Relaxed point defects in Ca2PbZrO6 (P-1)

Each is one defect in a periodic cell, named by the atoms that it adds and removes. Nearby atoms may have rearranged, and its site needn't be the most stable one. Unless it was free, the lattice is the bulk crystal's, which may come from another functional.

One O vacancy (Ca12O35Pb6Zr6), relaxed in r2SCAN:
59
Lattice="8.1422 2.8512 5.0547 1.6779 8.4723 -5.089 1.7239 25.4177 -5.0741" pbc="T T T"
Ca 3.393 25.408 -8.048
Ca 6.606 31.079 -7.169
O 3.585 23.687 -6.348
O 4.753 26.402 -6.248
O 6.773 28.947 -6.229
Zr 5.033 22.595 -5.381
Zr 5.012 28.297 -5.366
Pb 3.377 19.782 -4.788
Pb 3.381 25.427 -4.804
Zr 8.213 28.259 -4.78
Pb 3.185 14.042 -4.517
O 1.554 7.698 -3.88
O 3.588 10.405 -3.892
O 3.637 16.155 -3.867
O 4.921 18.631 -3.937
O 1.578 19.025 -3.893
O 3.655 21.708 -3.904
O 6.53 21.982 -3.89
O 4.879 24.212 -3.907
O 8.672 24.432 -3.879
O 9.76 27.052 -3.935
O 6.577 27.479 -3.905
O 8.509 30.053 -3.87
O 9.708 32.763 -3.916
Ca 6.593 14.136 -2.971
Ca 6.591 19.837 -2.967
Ca 6.622 25.384 -2.983
Ca 1.664 5.584 -2.851
Ca 1.711 11.155 -2.867
Ca 4.996 11.236 -2.128
Ca 4.91 16.969 -2.137
Ca 9.792 25.534 -2.038
O 1.862 3.86 -1.269
O 9.875 17.669 -1.305
O 5.029 9.067 -1.193
O 1.851 9.584 -1.211
O 3.101 12.317 -1.247
O 6.675 12.524 -1.156
O 7.984 15.017 -1.166
O 6.603 18.202 -1.235
O 7.959 20.677 -1.182
O 10.042 23.38 -1.245
O 6.711 23.79 -1.2
O 7.908 26.354 -1.201
O 10.004 28.951 -1.243
O 2.992 6.582 -1.115
O 5.099 14.836 -1.139
Pb 8.108 17.013 -0.439
Zr 3.269 8.39 -0.273
Pb 8.188 11.302 -0.272
Pb 8.233 22.603 -0.304
Zr 6.491 8.486 0.275
Zr 6.571 14.125 0.3
O 3.321 4.364 1.195
O 4.809 7.802 1.195
O 6.761 10.324 1.167
O 8.032 12.998 1.222
Ca 8.184 5.663 2.913
Ca 8.162 11.303 2.954
